Relaxed surfaces of NiMg4O6H2 (R-3m)

Miller indices refer to the conventional cell with roughly a = 3.0 Å, c = 42.8 Å. A slab's termination, or an adsorbate's site, needn't be the most stable one. Unless it was free, the lattice is the bulk crystal's, which may come from another functional.

A (0001) slab (2 H, 4 Mg, 1 Ni and 6 O atoms, net moment 2 μB), relaxed in r2SCAN+rVV10+U:
13
Lattice="3.0061 0 0 -1.5031 2.6034 0 0 0 27.9545" pbc="T T F"
H 0 0 7.172
O 0 0 8.126
Mg 1.503 0.868 9.178
O 0 1.736 10.393
Mg 0 0 11.601
O 1.503 0.868 12.778
Ni 0 1.736 13.977
O 0 0 15.177
Mg 1.503 0.868 16.353
O 0 1.736 17.562
Mg 0 0 18.777
O 1.503 0.868 19.828
H 1.503 0.868 20.783
